Relaxed structures from a DFT study of these cases:
- an O dangling bond (backed by one Si) with Cl in place of the O near the interface of SiO2 on the polar faces of 4H-SiC
- an O dangling bond (backed by one Si) near the interface of SiO2 on the polar faces of 4H-SiC

They can include metastable forms and reference structures, such as a clean host or a free molecule. Learned potentials proposed many of the starting structures, and made any amorphous part.

A periodic cell (C91ClH7O62Si120), relaxed in r2SCAN:
281
Lattice="11.0972 0 0 -0.4268 11.089 0 -0.8096 0.6209 25.9901" pbc="T T T"
C 4.067 4.628 0.498
C 4.933 1.629 0.64
C 3.178 7.617 0.616
C 7.967 1.032 0.723
C 1.892 2.374 0.749
C 0.98 5.294 0.716
C 6.166 6.855 0.689
C 8.285 9.015 0.696
C 2.322 10.551 0.749
C 10.856 0.102 0.753
C 10.021 3.043 0.773
C 7.04 3.881 0.765
C 9.19 6.056 0.806
C 0.19 8.28 0.792
C 5.308 9.808 0.778
Si 3.63 2.892 1.228
Si 2.761 5.846 1.161
Si 6.602 2.166 1.335
Si 5.746 5.121 1.284
Si 7.861 7.31 1.345
Si 4.885 8.076 1.324
Si 1.903 8.809 1.333
Si 7.04 10.311 1.259
Si 1.465 0.653 1.369
Si 0.613 3.571 1.372
Si 8.745 4.307 1.379
Si -0.218 6.576 1.425
Si 9.991 9.489 1.369
Si 4.038 11.034 1.354
Si 9.639 1.356 1.483
C 2.76 5.834 3.115
C 1.478 0.659 3.249
C 6.604 2.141 3.223
C 3.629 2.89 3.154
C 5.739 5.102 3.184
C 7.885 7.308 3.225
C 4.888 8.061 3.207
C 1.915 8.795 3.221
C 10.01 9.511 3.249
C 7.044 10.302 3.18
C 4.043 11.027 3.232
C 9.612 1.378 3.318
C 0.628 3.6 3.25
C 8.745 4.346 3.252
C -0.211 6.562 3.278
Si 6.181 0.419 3.85
Si 3.194 1.169 3.847
Si 5.32 3.377 3.832
Si 2.35 4.117 3.812
Si 7.448 5.584 3.845
Si 4.459 6.331 3.814
Si 1.507 7.062 3.841
Si 6.602 8.561 3.827
Si 0.22 1.886 3.909
Si 8.308 2.622 3.879
Si 10.455 4.834 3.881
Si 9.592 7.794 3.879
Si 3.617 9.297 3.855
Si 0.629 10.016 3.87
Si 8.737 10.741 3.888
C 6.183 0.407 5.743
C 3.197 1.163 5.75
C 5.326 3.37 5.733
C 2.356 4.115 5.724
C 7.455 5.585 5.737
C 4.467 6.332 5.719
C 1.506 7.063 5.737
C 6.603 8.555 5.727
C 3.62 9.293 5.75
C 0.213 1.887 5.784
C 8.31 2.621 5.76
C 10.456 4.839 5.76
C 9.598 7.797 5.761
C 0.635 10.019 5.764
C 8.738 10.745 5.768
Si 1.495 0.659 6.395
Si 9.592 1.385 6.378
Si 6.599 2.127 6.37
Si 3.626 2.883 6.377
Si 0.653 3.619 6.373
Si 8.741 4.351 6.365
Si 5.743 5.101 6.353
Si 2.776 5.834 6.374
Si -0.203 6.568 6.364
Si 7.878 7.317 6.356
Si 4.898 8.056 6.363
Si 1.921 8.787 6.381
Si 10.024 9.522 6.391
Si 7.029 10.268 6.387
Si 4.051 11.016 6.381
C 8.747 4.348 8.242
C 5.743 5.102 8.237
C -0.197 6.573 8.24
C 7.878 7.323 8.232
C 1.495 0.661 8.284
C 9.593 1.382 8.25
C 6.598 2.118 8.253
C 3.63 2.877 8.277
C 0.66 3.619 8.251
C 2.776 5.833 8.272
C 4.903 8.054 8.258
C 1.923 8.787 8.271
C 10.027 9.526 8.275
C 7.031 10.271 8.279
C 4.052 11.012 8.277
Si 10.056 3.098 8.846
Si 7.009 3.849 8.834
Si 9.179 6.105 8.824
Si 7.891 0.909 8.911
Si 4.9 1.643 8.933
Si 1.927 2.392 8.917
Si 4.05 4.6 8.912
Si 1.069 5.338 8.905
Si 6.181 6.822 8.884
Si 3.205 7.557 8.911
Si 0.214 8.292 8.897
Si 8.313 9.037 8.9
Si 5.326 9.774 8.915
Si 2.349 10.513 8.908
Si -0.648 11.257 8.903
C 10.069 3.086 10.707
C 7.003 3.839 10.686
C 9.18 6.11 10.673
C 7.898 0.913 10.823
C 1.927 2.4 10.822
C 4.056 4.6 10.82
C 1.07 5.335 10.813
C 6.184 6.82 10.783
C 3.211 7.558 10.818
C 0.212 8.287 10.788
C 8.315 9.036 10.795
C 5.33 9.773 10.819
C 2.348 10.513 10.794
C -0.648 11.265 10.794
C 4.9 1.641 10.862
Si 8.751 4.345 11.104
Si 1.494 0.664 11.403
Si 5.79 5.083 11.391
Si -0.239 6.552 11.397
Si 7.9 7.29 11.389
Si 1.916 8.79 11.419
Si 10.033 9.534 11.398
Si 7.039 10.27 11.441
Si 9.608 1.417 11.454
Si 6.625 2.154 11.45
Si 3.619 2.891 11.496
Si 0.623 3.614 11.452
Si 2.782 5.834 11.453
Si 4.92 8.05 11.462
Si 4.043 10.986 11.472
C 8.758 4.329 12.829
C 1.505 0.664 13.253
C 5.835 5.07 13.273
C -0.266 6.524 13.3
C 7.92 7.261 13.287
C 1.898 8.787 13.295
C 10.037 9.549 13.268
C 7.041 10.27 13.331
C 9.612 1.443 13.434
C 6.642 2.166 13.385
C 0.586 3.619 13.398
C 2.802 5.848 13.36
C 4.937 8.043 13.407
C 4.045 10.966 13.392
C 3.604 2.91 13.459
Si 7.657 5.428 13.805
Si 8.382 2.868 13.888
Si 10.217 4.781 13.854
Si 4.572 6.287 13.925
Si 1.44 7.063 13.899
Si 9.616 7.806 13.851
Si 0.639 10.04 13.889
Si 8.752 10.77 13.933
Si 6.188 0.418 13.963
Si 3.191 1.131 13.954
Si 0.264 1.866 13.991
Si 5.368 3.401 13.963
Si 2.264 4.183 14.04
Si 6.68 8.516 13.965
Si 3.576 9.206 14.034
C 8.742 4.397 15.153
H 1.277 7.139 15.345
O 9.554 7.935 15.484
O 0.693 10.213 15.536
O 6.064 0.437 15.584
O 3.022 0.988 15.586
O 0.529 1.681 15.623
O 5.529 3.609 15.599
O 4.804 6.15 15.557
O 7 8.551 15.601
O 8.745 10.507 15.564
O 2.007 4.467 15.658
O 3.351 8.932 15.657
Si 8.499 8.997 16.13
Si 1.579 0.55 16.211
H 8.729 4.434 16.24
Si 5.196 4.898 16.522
Si 6.181 0.73 17.15
Si 2.411 5.114 17.095
O 2.466 6.729 17.088
Si 3.097 8.225 17.111
O 7.381 1.8 17.358
O 3.89 4.543 17.409
O 6.279 5.275 17.658
O 8.766 8.949 17.699
O 4.843 1.412 17.772
O 4.554 8.164 17.798
O 1.312 11.477 17.815
O 6.083 10.394 17.861
Cl 10.172 1.252 18.096
O 2.102 9.062 18.079
O 1.512 4.584 18.333
Si 8.447 2.177 18.495
O 8.704 3.773 18.547
Si 5.589 9.057 18.642
O 8.951 6.473 18.705
Si 8.401 7.984 18.936
Si 1.515 10.3 18.94
O 6.791 8.059 19.051
Si 4.544 2.202 19.164
Si 5.87 5.029 19.248
O 2.99 2.61 19.313
O 5.5 3.464 19.394
Si 8.686 5.088 19.51
O 0.089 10.02 19.646
Si 1.888 3.726 19.669
H 4.806 5.911 19.718
O 7.94 1.552 19.896
O 4.882 9.557 19.991
O 7.205 5.238 20.145
O 0.532 3.029 20.217
O 2.527 10.637 20.18
O 4.957 1.166 20.327
O 9.068 8.583 20.265
O 9.779 4.874 20.67
Si 4.074 10.754 20.69
Si 10.091 9.71 20.797
O 2.435 4.684 20.888
O 9.211 11.004 21.233
Si 8.626 1.184 21.316
Si -0.518 3.617 21.314
O 9.532 2.471 21.729
O 1.043 6.728 21.752
O -0.25 9.06 22.078
Si 1.647 5.28 22.182
O 4.536 10.648 22.241
O 7.367 0.922 22.306
O 0.407 4.247 22.509
Si 0.183 7.668 22.755
Si 5.614 11.507 23.11
O 9.962 6.814 23.2
O 2.532 5.542 23.512
O 5.205 1.56 23.85
O 1.136 7.941 24.042
O 8.847 4.457 24.087
O 4.085 3.697 24.207
O 9.781 2.028 24.311
O 5.087 5.98 24.305
O 3.941 8.173 24.259
O 6.686 8.236 24.266
O 2.406 10.119 24.329
O 8.7 10.378 24.319
O 6.139 10.632 24.349
O 0 11.215 24.326
O 2.605 1.585 24.363
Si 9.598 5.879 24.462
Si 3.679 5.178 24.603
Si 4.057 2.206 24.752
Si 5.328 7.505 24.811
Si 2.449 8.561 24.758
Si 7.32 9.657 24.838
Si 1.5 11.311 24.898
Si 9.635 11.618 24.881
Si 8.809 3.118 25.036
O 7.457 2.132 25.313
O -0.084 5.667 25.273
O 8.551 6.756 25.347
H 1.003 3.006 25.644
H 6.263 4.49 25.66
H -0.638 8.854 25.687
H 4.462 10.438 25.677

A periodic cell (C91ClH7O62Si120), relaxed in HSE06:
281
Lattice="11.0972 0 0 -0.4268 11.089 0 -0.8096 0.6209 25.9901" pbc="T T T"
C 4.065 4.628 0.511
C 3.174 7.618 0.632
C 7.971 1.04 0.736
C 4.936 1.629 0.657
C 0.977 5.294 0.727
C 6.162 6.856 0.708
C 8.282 9.021 0.713
C 10.857 0.105 0.776
C 1.893 2.374 0.769
C 10.022 3.045 0.798
C 7.04 3.883 0.783
C 9.191 6.059 0.813
C 0.19 8.282 0.811
C 5.31 9.81 0.793
C 2.323 10.553 0.769
Si 3.633 2.892 1.243
Si 2.759 5.845 1.177
Si 5.743 5.122 1.298
Si 4.882 8.079 1.338
Si 7.041 10.319 1.277
Si 1.466 0.655 1.389
Si 6.604 2.168 1.355
Si 0.615 3.573 1.392
Si 8.744 4.311 1.397
Si -0.218 6.576 1.442
Si 7.861 7.312 1.356
Si 1.902 8.811 1.351
Si 9.989 9.491 1.386
Si 4.04 11.036 1.37
Si 9.64 1.358 1.505
C 2.761 5.835 3.126
C 6.604 2.142 3.238
C 3.63 2.89 3.166
C 5.738 5.103 3.196
C 7.885 7.31 3.236
C 4.887 8.063 3.219
C 1.915 8.796 3.235
C 7.045 10.304 3.193
C 4.044 11.028 3.245
C 1.478 0.659 3.265
C 9.612 1.379 3.336
C 0.629 3.601 3.267
C 8.745 4.348 3.266
C -0.211 6.563 3.292
C 10.01 9.512 3.263
Si 5.32 3.378 3.843
Si 2.352 4.118 3.822
Si 4.459 6.332 3.823
Si 6.602 8.563 3.835
Si 6.182 0.42 3.861
Si 3.195 1.171 3.858
Si 0.221 1.887 3.922
Si 8.308 2.624 3.891
Si 10.455 4.835 3.893
Si 7.448 5.585 3.854
Si 1.508 7.063 3.851
Si 9.592 7.795 3.889
Si 3.617 9.298 3.866
Si 0.629 10.017 3.881
Si 8.736 10.741 3.9
C 5.327 3.371 5.74
C 2.358 4.116 5.73
C 7.455 5.586 5.742
C 4.467 6.333 5.724
C 1.508 7.063 5.743
C 6.603 8.556 5.731
C 6.184 0.407 5.75
C 3.198 1.163 5.757
C 0.215 1.887 5.792
C 8.31 2.622 5.768
C 10.456 4.839 5.767
C 9.598 7.797 5.767
C 3.621 9.294 5.756
C 0.635 10.019 5.772
C 8.738 10.744 5.777
Si 1.496 0.658 6.399
Si 9.593 1.385 6.381
Si 6.599 2.127 6.373
Si 3.627 2.883 6.382
Si 0.655 3.619 6.376
Si 8.741 4.351 6.368
Si 5.743 5.101 6.356
Si 2.777 5.834 6.378
Si -0.202 6.569 6.366
Si 7.878 7.318 6.357
Si 4.899 8.057 6.365
Si 1.922 8.787 6.384
Si 10.025 9.521 6.395
Si 7.029 10.268 6.392
Si 4.051 11.017 6.385
C 9.594 1.381 8.25
C 8.748 4.348 8.243
C 5.743 5.102 8.236
C -0.195 6.573 8.238
C 7.878 7.324 8.23
C 1.497 0.66 8.285
C 6.598 2.116 8.253
C 3.631 2.876 8.277
C 0.662 3.619 8.25
C 2.777 5.832 8.272
C 4.904 8.054 8.258
C 1.924 8.787 8.271
C 10.028 9.525 8.276
C 7.032 10.271 8.28
C 4.053 11.011 8.278
Si 10.058 3.096 8.841
Si 7.009 3.848 8.828
Si 9.18 6.106 8.816
Si 7.892 0.908 8.909
Si 4.9 1.642 8.932
Si 1.928 2.392 8.916
Si 4.051 4.598 8.91
Si 1.071 5.337 8.902
Si 6.181 6.822 8.881
Si 3.206 7.556 8.908
Si 0.216 8.291 8.894
Si 8.314 9.037 8.896
Si 5.327 9.774 8.913
Si 2.351 10.512 8.905
Si -0.647 11.257 8.9
C 10.073 3.082 10.698
C 7.002 3.837 10.676
C 9.182 6.111 10.662
C 7.899 0.912 10.817
C 1.929 2.399 10.816
C 4.058 4.598 10.813
C 1.072 5.333 10.806
C 6.185 6.819 10.775
C 3.213 7.556 10.811
C 0.214 8.285 10.781
C 8.315 9.035 10.788
C 5.331 9.772 10.814
C 2.35 10.511 10.789
C -0.648 11.264 10.787
C 4.9 1.639 10.858
Si 8.752 4.343 11.081
Si 1.496 0.662 11.391
Si 9.61 1.415 11.446
Si 6.627 2.153 11.441
Si 0.624 3.612 11.443
Si 5.791 5.082 11.379
Si 2.784 5.832 11.443
Si -0.238 6.55 11.386
Si 7.902 7.288 11.377
Si 1.918 8.788 11.408
Si 10.034 9.532 11.385
Si 7.04 10.27 11.431
Si 3.621 2.89 11.489
Si 4.921 8.049 11.453
Si 4.044 10.985 11.466
C 8.76 4.325 12.803
C 1.506 0.662 13.239
C 5.839 5.069 13.258
C 2.805 5.846 13.345
C -0.264 6.519 13.284
C 7.922 7.256 13.27
C 1.9 8.784 13.281
C 10.039 9.546 13.252
C 7.042 10.269 13.319
C 9.612 1.441 13.42
C 6.645 2.166 13.371
C 3.604 2.909 13.449
C 0.586 3.617 13.385
C 4.939 8.042 13.393
C 4.047 10.963 13.384
Si 10.217 4.777 13.829
Si 7.661 5.423 13.78
Si 9.618 7.801 13.831
Si 3.19 1.129 13.94
Si 8.384 2.868 13.864
Si 5.371 3.402 13.947
Si 4.575 6.284 13.907
Si 1.441 7.059 13.88
Si 6.684 8.513 13.945
Si 0.641 10.037 13.87
Si 8.754 10.764 13.917
Si 6.191 0.419 13.953
Si 0.264 1.862 13.975
Si 2.264 4.182 14.025
Si 3.576 9.202 14.022
C 8.744 4.393 15.119
H 1.28 7.132 15.327
O 4.808 6.147 15.537
O 9.557 7.926 15.461
O 0.694 10.208 15.513
O 8.75 10.493 15.545
O 6.074 0.449 15.572
O 3.016 0.983 15.569
O 0.528 1.671 15.603
O 5.533 3.615 15.579
O 2.004 4.472 15.64
O 7.007 8.543 15.576
O 3.349 8.925 15.643
Si 8.503 8.985 16.105
Si 1.575 0.541 16.189
H 8.733 4.429 16.204
Si 5.194 4.899 16.503
Si 6.175 0.734 17.14
Si 2.41 5.118 17.075
O 2.463 6.731 17.065
Si 3.088 8.226 17.098
O 7.384 1.785 17.367
O 3.887 4.546 17.384
O 6.269 5.271 17.646
O 8.761 8.929 17.674
O 4.842 1.43 17.753
O 4.536 8.175 17.802
O 1.301 11.462 17.793
O 6.053 10.397 17.85
Cl 10.184 1.293 18.076
O 2.084 9.054 18.062
O 1.52 4.597 18.32
Si 8.45 2.181 18.494
O 8.682 3.779 18.541
Si 5.577 9.062 18.639
O 8.941 6.471 18.716
Si 8.393 7.984 18.923
Si 1.508 10.293 18.925
O 6.785 8.071 19.036
Si 4.534 2.208 19.147
Si 5.854 5.03 19.233
O 2.982 2.618 19.299
O 5.483 3.469 19.388
Si 8.666 5.085 19.512
Si 1.888 3.739 19.656
H 4.791 5.916 19.697
O 0.092 10.022 19.651
O 7.966 1.552 19.898
O 4.889 9.559 19.997
O 7.184 5.24 20.136
O 0.529 3.049 20.199
O 9.063 8.594 20.242
O 2.531 10.628 20.155
O 4.945 1.166 20.301
O 9.751 4.855 20.675
Si 4.072 10.758 20.678
Si 10.091 9.703 20.794
O 2.436 4.688 20.878
O 9.214 10.993 21.24
Si 8.639 1.178 21.32
Si -0.517 3.613 21.307
O 9.556 2.453 21.735
O 1.049 6.72 21.764
O -0.259 9.036 22.069
Si 1.654 5.271 22.18
O 4.534 10.673 22.229
O 7.37 0.926 22.3
O 0.413 4.241 22.495
Si 0.188 7.658 22.763
Si 5.617 11.514 23.105
O 9.974 6.803 23.224
O 2.537 5.517 23.513
O 5.212 1.559 23.862
O 1.143 7.943 24.044
O 8.848 4.456 24.121
O 4.101 3.696 24.231
O 9.772 2.028 24.337
O 5.08 5.987 24.322
O 3.938 8.178 24.281
O 6.683 8.238 24.296
O 6.143 10.631 24.338
O 2.614 1.584 24.385
O 2.397 10.121 24.351
O 8.701 10.381 24.35
O 0 11.23 24.352
Si 9.601 5.876 24.488
Si 3.68 5.174 24.614
Si 4.066 2.204 24.768
Si 5.322 7.509 24.832
Si 2.446 8.565 24.774
Si 7.315 9.664 24.854
Si 1.5 11.316 24.92
Si 9.634 11.622 24.906
Si 8.809 3.117 25.066
O -0.088 5.67 25.305
O 7.46 2.135 25.35
O 8.559 6.754 25.371
H 1.003 3.003 25.665
H 6.262 4.492 25.679
H -0.638 8.858 25.707
H 4.468 10.442 25.692
